Relaxed structures from a DFT study of interstitial H in amorphous In-Ga oxide (In:Ga = 2:1)

They can include metastable forms and reference structures, such as a clean host or a free molecule. Learned potentials proposed many of the starting structures, and made any amorphous part.

A periodic cell (Ga24HIn48O108, charge +1), relaxed in r2SCAN:
181
Lattice="13.2038 0 0 0 13.2038 0 0 0 13.2038" pbc="T T T"
O 10.978 3.059 0.033
In 7.236 9.049 0.025
O 12.08 0.462 0.104
In 4.064 5.518 0.051
O 0.058 5.627 0.103
O 8.413 7.452 0.234
In 5.47 2.445 0.362
In 7.654 5.405 0.356
O 8.897 0.607 0.459
O 9.91 5.467 0.546
Ga 4.685 10.856 0.554
O 2.877 10.399 0.742
O 5.755 4.413 0.787
In 12.474 10.146 0.801
Ga 12.299 2.094 0.967
O 12.177 8.16 1.092
O 3.473 2.699 1.233
O 8.3 3.37 1.201
In 10.284 7.453 1.179
Ga 1.939 11.968 1.179
In 10.498 12.642 1.168
Ga 2.798 8.63 1.298
O 6.199 0.883 1.547
In 0.068 6.506 1.925
O 6.619 6.477 2.034
O 3.755 5.328 2.13
O 0.494 11.32 2.07
O 2.777 0.083 2.162
In 10.061 4.166 2.234
O 10.848 10.625 2.186
O 7.224 9.284 2.257
O 5.107 11.135 2.339
In 8.067 1.238 2.529
O 1.404 8.091 2.48
O 11.777 0.553 2.571
O 11.967 3.122 2.564
Ga 2.799 3.692 2.643
O 4.047 8.357 2.641
Ga 5.577 5.132 2.738
O 11.408 5.975 2.655
O 8.925 12.506 2.69
In 4.861 13.081 2.891
Ga 7.829 7.422 3.031
O 9.534 8.196 3.04
H 11.307 10.398 3.048
In 8.796 10.471 2.977
O 1.414 5.178 3.088
O 1.468 2.459 3.25
O 9.494 2.401 3.532
O 8.798 5.626 3.47
In 2.965 6.785 3.584
O 6.642 3.948 3.663
In 5.494 9.509 3.68
In 12.735 12.278 3.719
Ga 2.254 0.919 3.817
Ga 11.098 1.619 3.963
O 3.88 3.182 4.148
In 0.106 3.837 4.144
O 6.441 0.638 4.157
In 0.731 9.073 4.278
O 12.302 10.365 4.331
O 4.69 5.859 4.424
In 10.561 6.567 4.5
O 6.939 8.017 4.603
O 3.716 0.167 4.681
O 0.985 0.046 4.874
In 5.793 2.484 4.857
Ga 8.018 4.607 4.916
O 9.597 10.437 4.923
O 6.717 10.943 4.906
O 12.259 7.922 5.063
O 11.344 13.192 5.092
O 12.175 5.23 5.232
O 1.877 7.481 5.247
O 2.16 10.243 5.218
O 12.111 2.487 5.329
Ga 11.097 9.346 5.519
O 4.662 8.554 5.57
Ga 6.887 12.677 5.596
Ga 5.632 6.926 5.662
O 8.494 0.331 5.931
O 7.593 3.009 5.897
In 3.587 4.39 5.859
O 9.585 5.13 5.856
In 7.906 9.447 5.942
O 1.541 4.403 6.01
O 9.713 8.008 6.042
O 7.07 5.779 6.165
In 2.498 12.173 6.199
In 0.326 6.428 6.277
Ga 3.083 9.058 6.402
In 10.015 12.152 6.351
In 12.7 0.782 6.585
O 4.918 2.915 6.778
In 11.107 3.977 6.752
O 4.626 5.831 7.013
Ga 8.419 1.857 7.136
O 11.247 10.316 7.103
O 5.968 13.124 7.181
O 8.478 11.042 7.321
O 3.404 10.664 7.412
O 3.015 0.639 7.45
O 10.199 2.27 7.527
In 8.844 6.595 7.463
O 0.75 12.403 7.508
Ga 4.704 1.213 7.651
Ga 1.108 3.748 7.782
In 6.227 4.507 7.807
O 7.639 8.448 7.793
O 0.525 2.026 7.912
O 12.791 4.755 7.86
O 2.653 7.989 7.859
O 11.298 12.964 7.931
O 13.084 7.419 8.015
O 10.197 5.106 8.377
O 7.542 3.092 8.547
In 9.716 9.622 8.479
In 12.555 11.284 8.608
O 8.341 0.593 8.671
O 2.605 4.339 8.654
In 3.72 6.352 8.814
In 7.253 11.95 8.819
O 7.498 5.829 8.966
In 1.569 0.525 9.055
Ga 1.23 8.11 9.102
O 5.754 10.461 9.113
Ga 3.932 10.692 9.134
O 10.068 7.696 9.154
In 11.831 6.117 9.269
In 10.377 1.118 9.354
O 4.945 1.708 9.444
Ga 6.79 8.894 9.426
O 0.654 9.809 9.562
O 5.083 4.855 9.711
O 5.289 7.672 9.676
In 8.88 4.466 9.89
O 8.273 10.323 9.915
O 11.13 10.396 9.891
O 3.12 12.332 9.89
In 7.14 1.736 10.074
In 3.61 3.356 10.302
O 2.424 7.112 10.303
O 0.153 12.428 10.399
O 12.084 1.576 10.577
O 1.83 2.031 10.57
O 9.23 2.543 10.623
Ga 6.391 6.174 10.593
O 13.006 7.223 10.647
O 6.603 12.895 10.637
O 3.294 9.892 10.668
O 12.933 4.479 10.844
O 7.579 7.879 10.879
O 10.185 12.908 10.938
In 4.562 0.09 11.01
O 10.294 5.828 10.984
Ga 9.405 7.506 10.957
Ga 0.166 2.716 11.143
In 12.281 9.091 11.073
In 1.659 11.131 11.205
O 7.545 4.93 11.518
In 4.09 8.181 11.488
In 9.647 10.892 11.453
In 1.241 5.952 11.639
Ga 11.952 13.111 11.554
O 2.831 4.573 11.89
O 4.142 1.901 11.976
O 10.354 8.74 11.961
O 5.387 6.63 12.144
O 6.968 1.825 12.179
O 0.517 9.849 12.385
In 11.502 4.924 12.45
In 9.039 2.436 12.683
O 1.993 12.742 12.718
O 11.238 11.342 12.796
In 7.158 12.873 12.819
O 5.268 9.383 12.882
O 8.095 10.971 12.947
O 5.068 12.401 12.882
In 2.342 1.617 13.046
O 0.534 2.586 13.037
O 2.823 7.386 13.142

A periodic cell (Ga24HIn48O108, charge +1), relaxed in HSE06:
181
Lattice="13.2038 0 0 0 13.2038 0 0 0 13.2038" pbc="T T T"
In 2.36 1.529 0.017
O 12.054 0.517 0.097
In 4.085 5.543 0.083
O 0.078 5.644 0.074
In 5.447 2.473 0.338
O 8.878 0.593 0.38
In 7.678 5.414 0.437
O 9.904 5.474 0.571
O 8.35 7.541 0.616
Ga 4.733 10.845 0.578
Ga 12.311 2.194 0.796
O 5.769 4.421 0.792
In 12.399 10.139 0.784
O 2.917 10.38 0.755
O 12.166 8.157 1.072
O 8.338 3.31 1.185
Ga 1.911 11.902 1.154
In 10.486 12.682 1.167
O 3.485 2.718 1.287
In 10.316 7.401 1.334
Ga 2.819 8.631 1.342
O 6.152 0.946 1.566
In 0.111 6.507 1.896
O 0.457 11.277 2.034
O 2.707 0.107 2.077
O 6.654 6.408 2.138
In 10.097 4.105 2.234
O 3.768 5.339 2.153
O 10.714 10.584 2.167
O 7.213 9.439 2.293
In 8.033 1.335 2.445
O 12.008 3.143 2.373
O 5.056 11.171 2.374
O 1.415 8.073 2.503
O 11.739 0.443 2.627
Ga 2.803 3.701 2.7
O 11.492 5.984 2.662
O 4.05 8.369 2.692
O 8.899 12.627 2.67
Ga 5.56 5.118 2.808
Ga 7.742 7.674 2.843
In 4.839 13.124 2.883
H 11.175 10.327 3.003
O 1.411 5.142 3.082
In 8.69 10.659 3.058
O 9.521 8.056 3.177
O 1.478 2.451 3.286
O 9.52 2.323 3.495
O 8.974 5.348 3.492
In 2.962 6.777 3.601
O 6.642 3.932 3.681
In 5.463 9.561 3.73
In 12.703 12.176 3.719
Ga 2.174 0.859 3.776
Ga 11 1.427 4.022
In 0.02 3.785 4.04
O 6.381 0.653 4.189
O 3.903 3.231 4.186
In 0.707 8.998 4.331
O 12.277 10.267 4.285
O 4.674 5.876 4.46
In 10.533 6.524 4.493
O 3.634 0.102 4.613
O 6.915 8.057 4.573
O 0.941 13.177 4.846
In 5.806 2.506 4.887
Ga 8.059 4.591 4.93
O 9.582 10.456 4.925
O 6.753 10.972 4.899
O 12.223 7.866 5.123
O 11.339 13.09 5.14
O 12.058 2.419 5.247
O 12.161 5.148 5.212
O 1.854 7.426 5.247
O 2.112 10.202 5.267
Ga 11.068 9.325 5.518
O 4.668 8.575 5.593
Ga 6.883 12.706 5.603
Ga 5.656 6.946 5.65
O 7.634 3.002 5.889
In 3.604 4.416 5.895
In 7.908 9.421 5.938
O 8.501 0.324 5.951
O 1.572 4.432 6.031
O 9.584 5.213 5.958
O 9.684 8.072 6.112
O 7.071 5.777 6.161
In 2.483 12.154 6.187
In 0.318 6.347 6.252
Ga 3.105 9.08 6.437
In 9.997 12.132 6.404
In 12.701 0.764 6.558
O 4.936 2.926 6.797
In 11.091 3.97 6.752
O 4.653 5.848 7.044
Ga 8.421 1.858 7.144
O 11.249 10.328 7.092
O 5.982 13.143 7.198
O 8.456 11.024 7.324
O 3.049 0.603 7.427
O 3.43 10.69 7.416
O 10.199 2.272 7.521
In 8.863 6.607 7.496
O 0.753 12.395 7.5
Ga 4.711 1.226 7.669
O 0.573 2.002 7.817
Ga 1.138 3.733 7.764
In 6.242 4.548 7.825
O 12.78 4.677 7.846
O 7.606 8.439 7.806
O 2.697 8.012 7.883
O 11.306 12.975 7.935
O 13.157 7.308 8.023
O 10.223 5.085 8.434
In 9.718 9.627 8.45
O 7.525 3.109 8.541
In 12.555 11.297 8.605
O 8.342 0.599 8.679
O 2.608 4.369 8.662
In 3.738 6.364 8.834
In 7.249 11.953 8.815
In 1.594 0.524 9.004
O 7.518 5.852 9.017
O 10.069 7.706 9.104
Ga 1.249 8.102 9.087
O 5.756 10.469 9.141
Ga 3.938 10.71 9.146
In 10.388 1.137 9.342
In 11.898 6.038 9.273
Ga 6.796 8.906 9.433
O 4.926 1.727 9.465
O 0.644 9.793 9.538
O 5.094 4.865 9.733
O 5.331 7.674 9.733
In 8.886 4.486 9.921
O 8.29 10.335 9.895
O 11.141 10.384 9.866
O 3.129 12.338 9.898
In 7.121 1.746 10.05
In 3.589 3.368 10.311
O 2.437 7.127 10.31
O 1.839 2.076 10.416
O 0.16 12.433 10.386
O 12.112 1.598 10.539
O 9.196 2.546 10.595
Ga 6.372 6.15 10.634
O 12.999 7.214 10.649
O 6.57 12.915 10.608
O 3.284 9.894 10.668
O 12.96 4.501 10.826
Ga 9.464 7.537 10.876
O 10.233 12.922 10.903
In 4.539 0.11 11.031
O 10.306 5.862 10.983
O 7.634 7.952 10.985
In 12.288 9.08 11.047
Ga 0.218 2.731 11.073
In 1.643 11.126 11.185
In 9.691 10.926 11.415
In 4.097 8.205 11.519
Ga 11.98 13.157 11.538
O 7.587 4.996 11.579
In 1.261 5.944 11.614
O 2.878 4.623 11.888
O 10.339 8.771 11.92
O 4.066 1.879 12.019
O 6.934 1.841 12.152
O 5.394 6.654 12.17
In 11.505 5.001 12.442
O 0.463 9.891 12.368
In 9.034 2.43 12.64
O 1.973 12.705 12.71
In 7.159 12.874 12.745
O 8.099 10.989 12.843
O 11.213 11.39 12.823
O 0.612 2.561 12.945
O 5.331 9.396 12.88
O 5.096 12.39 12.885
O 10.988 3.095 13.04
In 7.332 9.049 12.978
O 2.862 7.409 13.173

A periodic cell (Ga24HIn48O108, charge -1), relaxed in r2SCAN:
181
Lattice="13.2038 0 0 0 13.2038 0 0 0 13.2038" pbc="T T T"
O 10.989 2.95 0.12
In 4.06 5.525 0.067
In 7.193 9.088 0.128
In 2.15 1.556 0.156
O 0.116 5.643 0.161
O 8.299 7.419 0.162
In 7.583 5.416 0.333
In 5.319 2.424 0.396
O 8.796 0.631 0.503
O 10.143 5.583 0.605
Ga 4.662 10.871 0.577
O 2.873 10.384 0.731
O 5.707 4.385 0.802
In 10.255 7.627 0.827
In 12.421 10.173 0.95
Ga 12.403 1.854 0.975
O 8.342 3.583 1.1
In 10.367 12.555 1.11
O 12.171 8.165 1.203
Ga 1.892 11.907 1.22
Ga 2.849 8.628 1.295
O 3.382 2.746 1.362
O 6.129 0.921 1.618
H 0.679 1.27 1.577
In 0.059 6.548 1.977
O 6.633 6.469 2.05
O 2.759 0.079 2.129
O 3.757 5.382 2.148
In 10.114 4.153 2.181
O 7.317 9.293 2.286
O 0.613 11.129 2.261
O 11.084 10.898 2.427
O 5.119 11.147 2.352
O 11.574 0.498 2.476
O 1.456 8.114 2.466
In 8.012 1.054 2.645
O 11.928 2.985 2.587
O 4.116 8.389 2.628
O 8.734 12.318 2.608
Ga 2.768 3.775 2.777
Ga 5.575 5.142 2.776
O 9.641 8.161 2.846
O 11.701 5.592 2.942
In 4.785 13.08 2.935
Ga 7.92 7.386 2.999
In 9.11 10.319 2.959
O 1.439 5.263 3.184
O 9.39 2.372 3.469
O 8.868 5.668 3.461
O 1.5 2.617 3.562
In 3.018 6.846 3.593
In 12.415 12.114 3.641
O 6.687 3.955 3.658
In 5.572 9.529 3.692
Ga 2.072 0.906 3.758
Ga 11.06 1.658 3.869
In 13.113 4 4.073
O 6.377 0.603 4.222
O 3.982 3.345 4.183
In 0.868 9.296 4.168
O 4.744 5.931 4.425
In 10.653 6.519 4.522
O 3.593 0.249 4.642
O 7.045 8.015 4.582
O 0.831 13.163 4.737
In 5.793 2.503 4.863
Ga 8.064 4.582 4.88
O 12.359 7.953 4.883
O 12.625 10.526 4.939
O 11.22 0.027 5.043
O 2.483 10.298 5.041
O 9.697 10.384 4.974
O 6.679 10.909 5.01
O 1.985 7.679 5.222
O 12.021 2.529 5.286
O 12.227 5.295 5.517
O 4.786 8.565 5.629
Ga 11.253 9.342 5.565
Ga 6.858 12.636 5.646
Ga 5.721 6.937 5.662
O 9.628 5.02 5.811
O 8.455 0.31 5.942
O 7.557 3.012 5.927
In 3.59 4.423 5.928
In 7.971 9.436 5.931
O 9.815 7.934 6.007
O 1.569 4.631 6.094
O 7.137 5.772 6.146
In 2.466 12.141 6.106
In 0.469 6.59 6.197
In 12.723 0.737 6.416
Ga 3.149 9.048 6.372
In 10.004 12.139 6.366
O 4.907 2.896 6.808
In 11.134 3.913 6.81
O 4.7 5.846 7.021
Ga 8.359 1.826 7.146
O 11.214 10.219 7.218
O 5.97 13.113 7.236
O 8.47 11.035 7.336
O 3.088 0.506 7.421
In 8.897 6.544 7.426
O 3.306 10.627 7.442
O 0.739 12.352 7.438
O 10.116 2.249 7.548
O 0.701 1.967 7.593
Ga 4.704 1.208 7.688
Ga 1.128 3.745 7.75
In 6.249 4.488 7.792
O 2.621 7.957 7.831
O 7.703 8.424 7.779
O 11.312 12.948 7.882
O 13.13 7.257 8.04
O 12.709 4.413 8.144
O 10.178 5.083 8.369
In 9.692 9.569 8.521
O 7.496 3.032 8.57
O 2.655 4.358 8.597
In 12.54 11.258 8.588
O 8.3 0.545 8.702
In 3.711 6.338 8.796
In 7.192 11.925 8.829
In 1.576 0.502 8.912
O 7.518 5.784 8.931
Ga 1.211 8.083 9.126
O 5.719 10.412 9.081
Ga 3.891 10.687 9.142
O 10.114 7.638 9.151
In 10.328 1.085 9.299
In 11.882 5.988 9.322
Ga 6.782 8.852 9.39
O 4.893 1.711 9.496
O 0.625 9.792 9.577
O 5.09 4.846 9.712
O 5.28 7.658 9.657
In 8.88 4.4 9.874
O 8.232 10.303 9.913
O 3.083 12.32 9.901
O 11.096 10.378 9.955
In 7.092 1.702 10.115
O 1.804 2.123 10.241
In 3.572 3.368 10.309
O 2.447 7.12 10.307
O 0.161 12.456 10.318
O 12.076 1.661 10.4
Ga 6.393 6.147 10.568
O 13.038 7.263 10.647
O 9.172 2.475 10.654
O 3.27 9.892 10.694
O 6.505 12.883 10.652
O 7.599 7.798 10.779
Ga 0.217 2.777 10.944
O 12.961 4.566 10.864
Ga 9.403 7.359 10.89
O 10.249 12.896 10.912
O 10.317 5.691 10.994
In 4.449 0.131 11.067
In 12.248 9.091 11.129
In 1.621 11.142 11.221
Ga 12.019 0.059 11.401
In 9.574 10.933 11.422
O 7.55 4.918 11.494
In 4.107 8.177 11.474
In 1.26 6.013 11.689
O 2.842 4.62 11.875
O 10.365 8.509 11.98
O 3.906 1.873 12.08
O 5.402 6.62 12.141
O 6.857 1.835 12.218
O 0.396 9.965 12.444
In 11.591 4.798 12.515
In 9.008 2.447 12.718
O 0.447 2.561 12.767
O 7.958 10.991 12.848
O 1.909 12.684 12.757
O 5.234 9.382 12.913
O 4.991 12.434 12.926
In 7.064 12.901 12.858
O 10.883 10.992 12.994
O 2.833 7.395 13.127
O 12.012 0.262 13.191

A periodic cell (Ga24HIn48O108, charge -1), relaxed in HSE06:
181
Lattice="13.2038 0 0 0 13.2038 0 0 0 13.2038" pbc="T T T"
O 10.986 2.967 0.077
In 4.056 5.543 0.075
O 0.129 5.668 0.135
In 2.14 1.56 0.157
O 8.292 7.442 0.173
In 7.201 9.12 0.167
In 7.536 5.454 0.304
In 5.306 2.426 0.402
O 8.777 0.638 0.496
O 10.221 5.62 0.614
Ga 4.666 10.884 0.59
O 5.694 4.387 0.798
In 10.257 7.648 0.813
O 2.88 10.396 0.759
Ga 12.384 1.864 0.944
In 12.408 10.182 0.936
O 8.365 3.666 1.05
In 10.357 12.564 1.108
O 12.167 8.182 1.213
Ga 1.886 11.921 1.21
O 3.362 2.758 1.347
Ga 2.851 8.641 1.323
H 0.668 1.286 1.566
O 6.096 0.962 1.666
In 0.052 6.549 1.955
O 2.751 0.085 2.131
O 6.647 6.467 2.063
In 10.106 4.181 2.162
O 3.765 5.385 2.154
O 0.579 11.169 2.211
O 7.315 9.316 2.305
O 11.067 10.906 2.41
O 5.11 11.157 2.37
O 11.572 0.486 2.471
O 1.45 8.104 2.484
O 11.89 2.986 2.558
O 8.719 12.295 2.582
In 7.986 1.004 2.651
O 4.102 8.401 2.666
Ga 2.766 3.763 2.779
Ga 5.575 5.148 2.778
O 9.63 8.174 2.817
O 11.725 5.593 2.959
Ga 7.934 7.383 3.012
In 9.122 10.314 2.967
In 4.766 13.083 2.953
O 1.437 5.236 3.163
O 9.368 2.334 3.412
O 8.895 5.672 3.481
O 1.503 2.604 3.579
In 3.009 6.832 3.589
In 12.406 12.098 3.629
O 6.691 3.986 3.677
In 5.581 9.53 3.697
Ga 2.048 0.883 3.763
Ga 11.036 1.641 3.847
In 13.093 3.975 4.03
O 4.002 3.334 4.17
In 0.851 9.228 4.223
O 6.351 0.597 4.25
O 4.731 5.93 4.434
In 10.681 6.489 4.55
O 3.552 0.194 4.642
O 7.046 8.017 4.585
O 0.805 13.145 4.737
In 5.823 2.518 4.86
Ga 8.07 4.601 4.899
O 12.353 7.919 4.943
O 12.589 10.477 4.878
O 11.213 0.005 5.037
O 9.676 10.371 4.983
O 6.662 10.905 5.038
O 2.423 10.264 5.107
O 1.982 7.627 5.226
O 11.993 2.51 5.26
O 12.257 5.245 5.51
O 4.792 8.563 5.638
Ga 11.233 9.323 5.574
Ga 5.718 6.934 5.664
Ga 6.843 12.634 5.67
O 9.641 5.025 5.828
O 7.583 3.008 5.913
In 3.62 4.426 5.899
In 7.959 9.44 5.94
O 8.444 0.3 5.963
O 9.811 7.92 5.999
O 1.621 4.627 6.132
In 2.464 12.126 6.127
O 7.135 5.775 6.156
In 0.484 6.537 6.207
In 12.719 0.732 6.399
Ga 3.169 9.049 6.4
In 9.999 12.137 6.365
O 4.919 2.894 6.796
In 11.139 3.9 6.812
O 4.7 5.832 7.03
Ga 8.357 1.828 7.153
O 11.215 10.221 7.215
O 8.476 11.036 7.343
O 5.972 13.118 7.259
O 3.098 0.495 7.43
In 8.906 6.55 7.435
O 0.738 12.35 7.442
O 3.343 10.633 7.457
O 0.707 1.956 7.571
O 10.109 2.258 7.563
Ga 4.706 1.216 7.697
Ga 1.144 3.732 7.759
In 6.243 4.497 7.81
O 2.641 7.957 7.842
O 7.709 8.432 7.776
O 11.312 12.95 7.868
O 13.167 7.211 8.043
O 12.713 4.392 8.134
O 10.188 5.085 8.373
In 9.699 9.578 8.52
O 7.479 3.029 8.563
In 12.538 11.263 8.586
O 8.298 0.553 8.715
O 2.627 4.375 8.66
In 3.713 6.334 8.806
In 7.206 11.928 8.838
In 1.582 0.503 8.899
O 7.53 5.776 8.921
O 10.119 7.647 9.128
Ga 1.222 8.077 9.122
O 5.739 10.419 9.108
Ga 3.911 10.697 9.161
In 10.323 1.083 9.294
In 11.899 5.968 9.312
Ga 6.793 8.853 9.389
O 4.887 1.728 9.503
O 0.624 9.783 9.561
O 5.09 4.856 9.712
O 5.284 7.663 9.671
In 8.884 4.407 9.873
O 8.255 10.313 9.909
O 11.11 10.367 9.949
O 3.099 12.326 9.917
In 7.088 1.714 10.115
O 1.797 2.122 10.221
In 3.564 3.374 10.318
O 2.455 7.128 10.315
O 0.167 12.455 10.312
O 12.07 1.655 10.385
Ga 6.395 6.161 10.561
O 13.04 7.252 10.633
O 6.497 12.903 10.643
O 9.15 2.486 10.66
O 3.273 9.897 10.704
O 7.62 7.791 10.753
Ga 0.211 2.767 10.928
O 12.965 4.558 10.859
Ga 9.421 7.363 10.865
O 10.261 12.882 10.884
O 10.324 5.693 10.981
In 4.45 0.146 11.077
In 12.263 9.079 11.108
In 1.621 11.146 11.213
Ga 12.018 0.06 11.387
In 9.591 10.931 11.413
O 7.553 4.942 11.481
In 4.117 8.188 11.49
In 1.264 5.996 11.659
O 2.857 4.636 11.879
O 10.385 8.5 11.965
O 3.899 1.874 12.086
O 5.404 6.622 12.145
O 6.843 1.836 12.221
O 0.37 9.993 12.42
In 11.601 4.814 12.502
O 0.446 2.549 12.746
In 8.998 2.46 12.724
O 1.922 12.691 12.749
O 7.958 10.996 12.817
In 7.077 12.9 12.815
O 5.25 9.398 12.931
O 5.019 12.437 12.926
O 10.862 11.002 13.001
O 2.867 7.421 13.149
O 11.98 0.278 13.173

A periodic cell (Ga24HIn48O108, charge -1), relaxed in r2SCAN:
181
Lattice="13.2038 0 0 0 13.2038 0 0 0 13.2038" pbc="T T T"
In 4.082 5.513 0.056
In 2.489 1.607 0.159
O 11.053 3.009 0.167
O 0.041 5.671 0.219
In 7.69 5.426 0.296
In 5.615 2.495 0.402
O 8.992 0.477 0.575
O 9.845 5.342 0.582
O 2.991 10.381 0.711
Ga 4.849 10.71 0.729
O 5.83 4.481 0.773
In 12.497 10.09 0.767
In 10.772 12.673 0.917
O 12 8.155 1.01
Ga 2.03 11.947 1.011
Ga 12.431 2.05 1.074
O 8.299 3.194 1.18
In 10.186 7.308 1.281
Ga 2.742 8.649 1.316
O 3.692 2.698 1.484
O 6.237 0.873 1.554
O 7.387 9.509 1.835
O 0.474 11.481 1.759
O 2.717 0.165 2.017
O 6.755 6.528 1.972
In 0.041 6.662 2.003
O 3.779 5.361 2.117
O 10.962 10.972 2.128
In 10.082 4.046 2.26
O 1.296 8.282 2.429
O 11.902 0.602 2.463
In 8.038 1.387 2.503
O 5.052 11.159 2.509
O 12.02 3.154 2.673
O 11.408 5.993 2.654
O 4.001 8.439 2.672
In 9.032 10.438 2.689
Ga 2.845 3.775 2.771
Ga 5.628 5.259 2.752
Ga 7.463 7.933 2.862
In 4.837 13.165 2.867
O 9.342 8.154 3.013
O 8.637 12.557 3.004
O 1.465 2.545 3.222
O 1.422 5.279 3.155
O 8.921 5.358 3.444
O 9.546 2.314 3.561
O 6.612 3.949 3.626
In 2.97 6.823 3.594
In 12.594 11.969 3.612
Ga 2.098 0.911 3.714
Ga 11.22 1.628 3.905
H 8.949 12.664 3.913
O 6.339 0.763 4.218
In 4.783 9.808 4.174
In 0.121 3.969 4.277
O 4.815 6.083 4.27
In 0.776 9.591 4.314
O 3.806 3.442 4.361
In 10.454 6.505 4.471
O 6.673 8.342 4.487
O 3.627 0.312 4.573
O 12.047 8.218 4.676
O 0.887 0.002 4.761
O 2.788 10.432 4.848
O 9.436 10.475 4.756
In 5.656 2.596 4.883
Ga 8.002 4.62 4.894
O 11.274 13.126 4.934
O 1.836 7.686 5.087
O 6.328 11.077 5.174
O 12.081 2.524 5.355
O 12.208 5.487 5.398
Ga 10.76 9.299 5.382
Ga 5.562 6.979 5.671
Ga 6.741 12.799 5.659
O 8.409 0.384 5.932
O 9.545 5.133 5.908
O 4.49 8.491 5.887
In 7.692 9.595 5.884
O 7.462 3.127 6.001
O 9.572 7.974 5.956
O 1.348 4.161 6.054
O 7.073 5.907 6.085
In 2.544 12.179 6.117
In 0.124 7.151 6.159
In 3.351 4.184 6.269
In 9.986 12.254 6.403
In 12.735 0.701 6.467
Ga 2.716 8.999 6.508
O 0.743 9.451 6.516
In 11.088 4.024 6.796
O 4.894 2.831 6.888
O 11.129 10.331 6.856
O 4.616 5.715 6.963
Ga 8.35 1.893 7.183
O 8.462 11.062 7.263
O 5.96 13.166 7.321
O 3.011 0.581 7.442
O 0.773 12.331 7.389
O 10.099 2.35 7.546
In 8.78 6.628 7.464
O 3.205 10.582 7.471
In 6.254 4.472 7.714
O 7.557 8.476 7.696
Ga 4.658 1.183 7.802
Ga 0.939 3.655 7.835
O 2.428 7.648 7.824
O 11.307 13.039 7.813
O 0.518 1.884 7.865
In 12.914 10.668 8.031
O 12.86 7.345 8.117
O 12.595 4.477 8.191
O 10.081 5.139 8.407
In 9.721 9.642 8.427
O 2.601 4.217 8.499
O 7.486 3.069 8.629
O 8.356 0.589 8.71
In 3.702 6.283 8.789
In 7.245 11.959 8.826
O 7.412 5.822 8.936
In 1.516 0.433 9.039
O 5.766 10.435 9.028
O 9.928 7.697 9.133
Ga 3.949 10.702 9.101
Ga 1.15 7.878 9.19
In 10.471 1.158 9.291
Ga 6.697 8.832 9.303
In 11.745 6.039 9.358
O 4.901 1.69 9.575
O 5.235 7.624 9.622
O 0.799 9.662 9.569
O 11.347 10.393 9.574
O 5.029 4.805 9.694
O 3.198 12.315 9.845
In 8.834 4.442 9.899
O 8.354 10.429 9.854
In 7.101 1.672 10.112
In 3.589 3.307 10.332
O 2.458 7.003 10.37
O 0.327 12.392 10.375
O 12.216 1.584 10.516
O 1.875 2.036 10.495
Ga 6.304 6.112 10.53
O 9.303 2.548 10.648
O 13.033 7.198 10.669
O 3.397 9.888 10.671
O 6.506 12.857 10.662
O 7.527 7.998 10.811
O 10.291 12.996 10.913
O 12.987 4.436 11.028
O 10.306 5.842 11.047
Ga 9.374 7.53 11.01
In 12.339 9.16 10.992
Ga 0.282 2.671 11.239
In 1.724 11.057 11.169
In 4.441 13.202 11.233
In 9.813 10.973 11.263
Ga 12.128 13.077 11.412
O 7.503 4.934 11.474
In 4.094 8.17 11.512
O 10.379 8.895 11.741
In 1.249 5.95 11.768
O 2.836 4.52 11.947
O 4.191 1.889 12.133
O 5.381 6.604 12.099
O 7.084 1.75 12.215
O 0.615 9.745 12.373
In 11.523 4.896 12.533
O 11.491 11.33 12.542
O 2.312 12.76 12.576
In 9.178 2.288 12.689
O 8.293 11.019 12.797
In 7.218 12.816 12.789
In 7.4 9.1 12.863
O 5.37 9.329 12.878
O 5.197 12.272 13.02
O 12.259 0.524 13.149
O 8.575 7.427 13.096
O 0.686 2.566 13.156
O 2.841 7.375 13.168
